Relaxed structures from a DFT study of TiCl4 adsorbed on hydroxylated tetragonal SrTiO3(001), SrO-ended, with 3.3 OH that bridge two Sr and 3.3 lattice OH per nm²

They can include metastable forms and reference structures, such as a clean host or a free molecule. Learned potentials proposed many of the starting structures, and made any amorphous part.

A slab (Cl4H16O64Sr24Ti17), relaxed in r2SCAN+rVV10 with the first 52 atoms held:
125
Lattice="11.0046 0 0 0 11.0046 0 0 0 34" pbc="T T F"
H 7.202 3.811 5.001
H 1.052 4.454 5.002
H 1.699 9.312 5
H 6.559 9.95 5.001
O 7.132 3.881 5.954
O 1.125 4.382 5.954
O 1.627 9.383 5.953
O 6.628 9.88 5.954
H 8.071 2.937 6.75
H 2.567 8.441 6.75
H 5.689 10.823 6.749
H 0.185 5.322 6.752
O 5.189 0.32 7.47
O 8.568 2.433 7.471
O 10.689 5.822 7.472
O 3.065 7.939 7.47
Sr 2.659 0.046 7.571
O 10.838 0.168 7.592
O 2.918 2.586 7.591
Sr 0.096 2.71 7.569
Sr 5.461 2.849 7.569
Sr 2.797 5.41 7.571
Sr 8.16 5.549 7.572
O 5.336 5.67 7.591
O 8.421 8.091 7.593
Sr 5.598 8.211 7.57
Sr 10.963 8.352 7.569
Sr 8.299 10.91 7.571
O 6.912 4.096 9.231
O 1.341 4.164 9.23
O 1.41 9.598 9.231
O 6.843 9.667 9.232
Ti 10.989 0.018 9.427
O 6.875 1.38 9.446
Ti 2.769 2.735 9.428
O 9.629 4.127 9.438
Ti 5.487 5.519 9.428
O 1.373 6.882 9.445
Ti 8.273 8.237 9.431
O 4.128 9.629 9.438
Ti 5.491 0.014 9.511
O 1.373 1.379 9.488
Ti 8.268 2.739 9.513
O 4.128 4.127 9.488
Ti 10.993 5.516 9.513
O 6.875 6.882 9.488
Ti 2.765 8.243 9.513
O 9.63 9.63 9.49
O 4.135 1.363 9.721
O 9.615 1.387 9.721
O 4.112 6.889 9.72
O 9.636 6.866 9.723
Sr 2.698 0.023 11.429
Sr 8.304 0.019 11.442
Sr 0.045 2.736 11.437
Sr 5.484 2.808 11.43
O 2.582 2.91 11.396
O 8.099 2.888 11.42
O 0.104 5.389 11.405
O 5.71 5.39 11.437
Sr 2.769 5.456 11.436
Sr 5.479 8.204 11.431
O 2.638 8.425 11.417
O 0.124 10.804 11.428
O 5.681 10.816 11.447
Sr 8.229 5.495 11.464
Sr 0.017 8.278 11.462
O 8.052 8.429 11.523
O 4.158 1.367 13.116
O 9.64 1.394 13.143
O 4.157 6.908 13.143
O 9.603 6.937 13.237
O 1.405 1.355 13.296
O 4.12 4.117 13.266
O 9.617 4.153 13.346
O 1.404 6.856 13.296
Ti 8.246 8.271 13.341
Ti 0.005 0.018 13.429
O 6.912 1.358 13.415
Ti 2.786 2.722 13.377
Ti 8.261 2.738 13.378
Ti 5.476 5.494 13.447
Ti 10.986 5.497 13.368
Ti 2.735 8.212 13.377
Ti 5.496 10.984 13.361
O 4.124 9.638 13.453
O 9.581 9.639 13.495
O 1.321 4.147 13.556
O 6.913 4.09 13.637
O 6.914 6.892 13.578
O 1.394 9.566 13.621
O 6.842 9.638 13.781
O 10.95 0.224 15.239
O 2.883 2.633 15.223
O 5.189 5.514 15.245
Sr 2.655 0.092 15.286
Sr 0.133 2.706 15.311
Sr 5.413 2.89 15.322
Sr 2.716 5.347 15.316
O 10.8 5.782 15.286
Sr 5.486 8.056 15.342
Sr 8.395 11.001 15.347
O 5.161 0.406 15.358
O 8.625 2.513 15.361
O 2.969 7.854 15.361
Sr 8.18 5.506 15.456
Sr 0.018 8.415 15.518
O 8.433 8.267 15.784
H 8.051 2.925 16.119
H 0.221 5.276 16.082
H 2.603 8.443 16.132
H 5.571 10.92 16.094
O 7.103 3.703 16.909
O 1.053 4.365 16.906
O 1.883 9.448 16.887
O 6.878 6.876 17.18
Cl 6.395 9.93 17.546
Ti 8.216 8.204 17.608
H 0.868 4.547 17.83
H 1.765 9.391 17.838
H 7.249 3.651 17.856
Cl 9.668 10.099 17.919
H 6.487 6.48 17.966
Cl 10.009 6.746 17.971
Cl 7.584 7.948 19.833

A slab (Cl4H16O64Sr24Ti17), relaxed in r2SCAN+rVV10 with the first 52 atoms held:
125
Lattice="11.0046 0 0 0 11.0046 0 0 0 34" pbc="T T F"
H 7.202 3.811 5.001
H 1.052 4.454 5.002
H 1.699 9.312 5
H 6.559 9.95 5.001
O 7.132 3.881 5.954
O 1.125 4.382 5.954
O 1.627 9.383 5.953
O 6.628 9.88 5.954
H 8.071 2.937 6.75
H 2.567 8.441 6.75
H 5.689 10.823 6.749
H 0.185 5.322 6.752
O 5.189 0.32 7.47
O 8.568 2.433 7.471
O 10.689 5.822 7.472
O 3.065 7.939 7.47
Sr 2.659 0.046 7.571
O 10.838 0.168 7.592
O 2.918 2.586 7.591
Sr 0.096 2.71 7.569
Sr 5.461 2.849 7.569
Sr 2.797 5.41 7.571
Sr 8.16 5.549 7.572
O 5.336 5.67 7.591
O 8.421 8.091 7.593
Sr 5.598 8.211 7.57
Sr 10.963 8.352 7.569
Sr 8.299 10.91 7.571
O 6.912 4.096 9.231
O 1.341 4.164 9.23
O 1.41 9.598 9.231
O 6.843 9.667 9.232
Ti 10.989 0.018 9.427
O 6.875 1.38 9.446
Ti 2.769 2.735 9.428
O 9.629 4.127 9.438
Ti 5.487 5.519 9.428
O 1.373 6.882 9.445
Ti 8.273 8.237 9.431
O 4.128 9.629 9.438
Ti 5.491 0.014 9.511
O 1.373 1.379 9.488
Ti 8.268 2.739 9.513
O 4.128 4.127 9.488
Ti 10.993 5.516 9.513
O 6.875 6.882 9.488
Ti 2.765 8.243 9.513
O 9.63 9.63 9.49
O 4.135 1.363 9.721
O 9.615 1.387 9.721
O 4.112 6.889 9.72
O 9.636 6.866 9.723
Sr 2.694 0.026 11.432
Sr 8.3 0.02 11.434
Sr 0.043 2.735 11.437
Sr 5.477 2.809 11.43
O 2.594 2.91 11.401
O 8.093 2.879 11.419
O 0.112 5.388 11.41
O 5.709 5.382 11.426
Sr 2.767 5.459 11.437
Sr 5.481 8.206 11.43
O 2.631 8.422 11.418
O 0.123 10.8 11.427
O 5.677 10.83 11.45
Sr 8.227 5.492 11.46
Sr 0.011 8.28 11.459
O 8.071 8.437 11.517
O 9.618 1.366 13.134
O 4.144 6.897 13.132
O 4.156 1.353 13.163
O 9.596 6.917 13.227
O 1.401 1.371 13.275
O 4.132 4.106 13.273
O 9.641 4.13 13.325
O 1.383 6.867 13.315
Ti 8.24 8.269 13.337
Ti 0.004 0.026 13.435
O 6.893 1.371 13.448
Ti 2.763 2.741 13.386
Ti 8.274 2.76 13.378
Ti 5.476 5.5 13.436
Ti 10.98 5.515 13.375
Ti 2.73 8.22 13.377
Ti 5.497 10.999 13.357
O 6.902 6.904 13.544
O 4.137 9.623 13.452
O 9.604 9.611 13.541
O 6.933 4.1 13.626
O 1.339 4.165 13.578
O 1.406 9.575 13.625
O 6.863 9.648 13.736
O 10.988 0.274 15.227
O 2.876 2.629 15.235
O 5.224 5.521 15.226
Sr 8.377 0.032 15.297
Sr 2.663 0.095 15.282
Sr 0.147 2.74 15.339
Sr 5.408 2.842 15.281
Sr 2.756 5.354 15.343
O 10.741 5.78 15.307
Sr 5.471 8.13 15.294
O 5.201 0.309 15.426
O 8.655 2.533 15.352
O 2.971 7.854 15.352
Sr 8.129 5.504 15.505
Sr 11.002 8.386 15.508
O 8.332 8.179 15.763
H 8.065 2.904 16.125
H 0.202 5.303 16.099
H 2.6 8.443 16.124
H 5.711 10.798 16.081
O 7.07 3.614 16.874
O 1.066 4.428 16.922
O 1.893 9.437 16.876
O 6.725 9.781 17.013
Ti 8.096 8.411 17.561
Cl 6.422 6.719 17.715
Cl 9.787 10.087 17.72
H 7.138 3.742 17.822
H 0.883 4.61 17.847
H 1.769 9.364 17.825
H 6.433 10.072 17.892
Cl 9.741 6.767 18.084
Cl 7.476 9.027 19.744

A slab (Cl4H16O64Sr24Ti17), relaxed in r2SCAN+rVV10 with the first 52 atoms held:
125
Lattice="11.0046 0 0 0 11.0046 0 0 0 34" pbc="T T F"
H 7.202 3.811 5.001
H 1.052 4.454 5.002
H 1.699 9.312 5
H 6.559 9.95 5.001
O 7.132 3.881 5.954
O 1.125 4.382 5.954
O 1.627 9.383 5.953
O 6.628 9.88 5.954
H 8.071 2.937 6.75
H 2.567 8.441 6.75
H 5.689 10.823 6.749
H 0.185 5.322 6.752
O 5.189 0.32 7.47
O 8.568 2.433 7.471
O 10.689 5.822 7.472
O 3.065 7.939 7.47
Sr 2.659 0.046 7.571
O 10.838 0.168 7.592
O 2.918 2.586 7.591
Sr 0.096 2.71 7.569
Sr 5.461 2.849 7.569
Sr 2.797 5.41 7.571
Sr 8.16 5.549 7.572
O 5.336 5.67 7.591
O 8.421 8.091 7.593
Sr 5.598 8.211 7.57
Sr 10.963 8.352 7.569
Sr 8.299 10.91 7.571
O 6.912 4.096 9.231
O 1.341 4.164 9.23
O 1.41 9.598 9.231
O 6.843 9.667 9.232
Ti 10.989 0.018 9.427
O 6.875 1.38 9.446
Ti 2.769 2.735 9.428
O 9.629 4.127 9.438
Ti 5.487 5.519 9.428
O 1.373 6.882 9.445
Ti 8.273 8.237 9.431
O 4.128 9.629 9.438
Ti 5.491 0.014 9.511
O 1.373 1.379 9.488
Ti 8.268 2.739 9.513
O 4.128 4.127 9.488
Ti 10.993 5.516 9.513
O 6.875 6.882 9.488
Ti 2.765 8.243 9.513
O 9.63 9.63 9.49
O 4.135 1.363 9.721
O 9.615 1.387 9.721
O 4.112 6.889 9.72
O 9.636 6.866 9.723
Sr 2.707 0.037 11.443
Sr 8.303 0.008 11.439
Sr 0.051 2.73 11.44
Sr 5.469 2.801 11.444
O 2.603 2.905 11.426
O 8.099 2.884 11.429
O 0.121 5.348 11.411
O 5.673 5.354 11.426
Sr 2.772 5.453 11.441
Sr 8.213 5.494 11.441
Sr 5.494 8.204 11.431
Sr 0.007 8.297 11.438
O 2.634 8.435 11.418
O 0.149 10.837 11.427
O 8.056 8.455 11.46
O 5.662 10.836 11.458
O 4.125 6.898 13.147
O 9.607 6.907 13.113
O 4.159 1.362 13.192
O 9.633 1.398 13.154
O 1.393 1.377 13.335
O 4.118 4.129 13.34
O 1.369 6.874 13.286
Ti 8.257 8.245 13.306
Ti 0 0.011 13.426
Ti 2.77 2.738 13.418
Ti 8.273 2.755 13.374
O 9.616 4.154 13.386
Ti 5.484 5.505 13.432
Ti 10.98 5.528 13.37
O 6.879 6.893 13.405
Ti 2.715 8.218 13.366
O 9.598 9.65 13.409
Ti 5.514 10.982 13.367
O 6.902 1.359 13.454
O 4.126 9.629 13.48
O 6.905 4.085 13.623
O 1.325 4.174 13.617
O 1.396 9.589 13.62
O 6.855 9.638 13.72
Sr 8.393 0.024 15.302
Sr 2.682 0.093 15.293
O 10.915 0.189 15.254
O 2.887 2.627 15.266
Sr 0.129 2.703 15.326
Sr 5.428 2.836 15.304
O 5.315 5.616 15.258
O 10.723 5.874 15.334
O 2.904 7.857 15.343
O 8.522 7.996 15.336
Sr 5.392 8.12 15.271
O 8.622 2.513 15.379
Sr 2.779 5.352 15.364
Sr 8.128 5.495 15.433
O 5.217 0.311 15.456
Sr 0.006 8.455 15.528
H 8.035 8.484 16.013
H 8.056 2.919 16.141
H 0.174 5.347 16.084
H 2.571 8.466 16.124
H 5.694 10.791 16.123
O 6.834 9.613 16.782
O 7.069 3.702 16.888
O 1.034 4.412 16.899
O 1.868 9.449 16.907
H 7.126 3.808 17.84
H 0.929 4.514 17.847
H 1.986 9.357 17.855
Cl 9.476 9.733 17.995
Cl 8.04 6.783 18.28
Cl 4.992 7.953 18.332
Ti 7.147 8.96 18.329
Cl 6.764 10.412 19.965

A slab (Cl4H16O64Sr24Ti17), relaxed in r2SCAN+rVV10 with the first 52 atoms held:
125
Lattice="11.0046 0 0 0 11.0046 0 0 0 34" pbc="T T F"
H 7.202 3.811 5.001
H 1.052 4.454 5.002
H 1.699 9.312 5
H 6.559 9.95 5.001
O 7.132 3.881 5.954
O 1.125 4.382 5.954
O 1.627 9.383 5.953
O 6.628 9.88 5.954
H 8.071 2.937 6.75
H 2.567 8.441 6.75
H 5.689 10.823 6.749
H 0.185 5.322 6.752
O 5.189 0.32 7.47
O 8.568 2.433 7.471
O 10.689 5.822 7.472
O 3.065 7.939 7.47
Sr 2.659 0.046 7.571
O 10.838 0.168 7.592
O 2.918 2.586 7.591
Sr 0.096 2.71 7.569
Sr 5.461 2.849 7.569
Sr 2.797 5.41 7.571
Sr 8.16 5.549 7.572
O 5.336 5.67 7.591
O 8.421 8.091 7.593
Sr 5.598 8.211 7.57
Sr 10.963 8.352 7.569
Sr 8.299 10.91 7.571
O 6.912 4.096 9.231
O 1.341 4.164 9.23
O 1.41 9.598 9.231
O 6.843 9.667 9.232
Ti 10.989 0.018 9.427
O 6.875 1.38 9.446
Ti 2.769 2.735 9.428
O 9.629 4.127 9.438
Ti 5.487 5.519 9.428
O 1.373 6.882 9.445
Ti 8.273 8.237 9.431
O 4.128 9.629 9.438
Ti 5.491 0.014 9.511
O 1.373 1.379 9.488
Ti 8.268 2.739 9.513
O 4.128 4.127 9.488
Ti 10.993 5.516 9.513
O 6.875 6.882 9.488
Ti 2.765 8.243 9.513
O 9.63 9.63 9.49
O 4.135 1.363 9.721
O 9.615 1.387 9.721
O 4.112 6.889 9.72
O 9.636 6.866 9.723
Sr 2.701 0.024 11.438
Sr 0.049 2.743 11.438
Sr 5.449 2.743 11.434
O 2.62 2.914 11.425
O 0.116 5.349 11.396
Sr 2.722 5.46 11.438
Sr 8.286 5.546 11.431
Sr 5.545 8.256 11.439
Sr 10.989 8.28 11.435
O 2.628 8.409 11.415
O 8.076 8.414 11.432
O 0.143 10.848 11.428
O 5.66 10.882 11.436
Sr 8.295 10.954 11.442
O 8.077 2.916 11.457
O 5.698 5.305 11.465
O 4.139 6.851 13.129
O 9.627 6.876 13.139
O 4.125 1.367 13.174
O 9.598 1.405 13.191
O 1.36 1.377 13.321
Ti 5.524 5.497 13.308
O 1.392 6.891 13.323
Ti 2.748 2.736 13.415
Ti 8.248 2.756 13.358
O 4.148 4.119 13.429
O 9.611 4.135 13.45
Ti 0.023 5.54 13.449
O 6.872 6.87 13.405
Ti 2.792 8.22 13.361
Ti 8.278 8.243 13.432
O 4.137 9.615 13.374
O 9.631 9.636 13.354
Ti 0.001 10.996 13.413
Ti 5.486 10.993 13.376
O 6.853 1.399 13.474
O 1.357 4.155 13.565
O 1.418 9.591 13.617
O 6.849 9.678 13.64
O 6.887 4.125 13.729
Sr 0.07 2.668 15.236
Sr 2.605 0.041 15.331
O 10.881 0.159 15.259
O 2.789 2.589 15.266
Sr 5.334 2.722 15.291
Sr 8.371 5.615 15.281
O 5.234 5.784 15.345
O 10.883 5.797 15.307
O 3.054 7.917 15.348
O 8.446 8.121 15.265
Sr 10.982 8.345 15.332
Sr 8.351 10.926 15.305
O 5.115 0.234 15.39
Sr 2.758 5.36 15.411
Sr 5.649 8.274 15.444
O 8.57 2.457 15.457
H 5.683 5.29 16.041
H 8.061 2.954 16.12
H 2.573 8.421 16.093
H 5.697 10.85 16.143
H 0.304 5.065 16.525
O 6.903 4.097 16.777
O 1.666 9.329 16.899
O 6.708 10.076 16.894
O 0.859 4.379 17.062
H 1.755 9.243 17.85
H 6.662 9.989 17.848
Cl 4.263 4.112 18.007
H 0.652 4.48 17.996
Ti 6.633 4.723 18.335
Cl 8.89 5.557 18.35
Cl 5.936 6.957 18.285
Cl 6.939 3.212 19.94

A slab (H16O64Sr24Ti16), relaxed in r2SCAN+rVV10 with the first 52 atoms held:
120
Lattice="11.0046 0 0 0 11.0046 0 0 0 30" pbc="T T F"
H 7.202 3.811 5.001
H 1.052 4.454 5.002
H 1.699 9.312 5
H 6.559 9.95 5.001
O 7.132 3.881 5.954
O 1.125 4.382 5.954
O 1.627 9.383 5.953
O 6.628 9.88 5.954
H 8.071 2.937 6.75
H 2.567 8.441 6.75
H 5.689 10.823 6.749
H 0.185 5.322 6.752
O 5.189 0.32 7.47
O 8.568 2.433 7.471
O 10.689 5.822 7.472
O 3.065 7.939 7.47
Sr 2.659 0.046 7.571
O 10.838 0.168 7.592
O 2.918 2.586 7.591
Sr 0.096 2.71 7.569
Sr 5.461 2.849 7.569
Sr 2.797 5.41 7.571
Sr 8.16 5.549 7.572
O 5.336 5.67 7.591
O 8.421 8.091 7.593
Sr 5.598 8.211 7.57
Sr 10.963 8.352 7.569
Sr 8.299 10.91 7.571
O 6.912 4.096 9.231
O 1.341 4.164 9.23
O 1.41 9.598 9.231
O 6.843 9.667 9.232
Ti 10.989 0.018 9.427
O 6.875 1.38 9.446
Ti 2.769 2.735 9.428
O 9.629 4.127 9.438
Ti 5.487 5.519 9.428
O 1.373 6.882 9.445
Ti 8.273 8.237 9.431
O 4.128 9.629 9.438
Ti 5.491 0.014 9.511
O 1.373 1.379 9.488
Ti 8.268 2.739 9.513
O 4.128 4.127 9.488
Ti 10.993 5.516 9.513
O 6.875 6.882 9.488
Ti 2.765 8.243 9.513
O 9.63 9.63 9.49
O 4.135 1.363 9.721
O 9.615 1.387 9.721
O 4.112 6.889 9.72
O 9.636 6.866 9.723
Sr 2.691 0.051 11.443
Sr 0.046 2.721 11.439
Sr 5.459 2.814 11.441
O 2.603 2.878 11.437
O 8.071 2.884 11.435
O 0.156 5.367 11.427
Sr 2.778 5.45 11.446
O 5.677 5.366 11.438
Sr 5.556 8.181 11.439
Sr 10.977 8.305 11.428
O 2.621 8.413 11.438
O 8.071 8.397 11.425
O 0.179 10.872 11.414
O 5.641 10.861 11.444
Sr 8.311 10.952 11.415
Sr 8.207 5.541 11.45
O 9.636 6.881 13.124
O 9.582 1.358 13.154
O 4.124 6.896 13.166
O 4.14 1.331 13.257
O 4.131 4.101 13.314
O 9.673 4.081 13.33
O 9.651 9.641 13.279
Ti 5.521 10.991 13.283
Ti 10.988 0.021 13.413
O 1.363 1.397 13.376
Ti 2.756 2.757 13.446
Ti 8.281 2.805 13.371
Ti 10.96 5.538 13.37
O 1.362 6.888 13.418
Ti 2.756 8.237 13.358
Ti 8.28 8.234 13.442
O 6.839 1.367 13.495
Ti 5.491 5.502 13.456
O 6.881 6.883 13.486
O 4.127 9.645 13.49
O 1.349 4.181 13.646
O 1.422 9.61 13.617
O 6.842 9.658 13.576
O 6.933 4.106 13.653
Sr 8.325 10.975 15.132
Sr 2.692 0.061 15.26
O 10.832 0.145 15.256
O 2.911 2.605 15.29
Sr 0.095 2.711 15.305
Sr 5.451 2.81 15.278
Sr 2.77 5.387 15.331
O 5.244 5.531 15.258
Sr 5.523 8.185 15.306
O 8.492 8.331 15.256
Sr 10.99 8.397 15.315
O 8.598 2.465 15.385
O 10.585 5.833 15.372
O 3.002 7.912 15.4
O 5.357 0.139 15.699
Sr 7.907 5.776 15.719
H 8.068 2.928 16.109
H 0.089 5.344 16.09
H 2.562 8.457 16.13
H 5.517 10.942 16.626
O 1.058 4.409 16.908
O 1.696 9.457 16.918
O 7.045 3.72 16.967
O 6.685 7.3 17.218
H 6.169 6.792 17.85
H 7.127 3.651 17.92
H 0.981 4.477 17.86
H 1.741 9.386 17.873
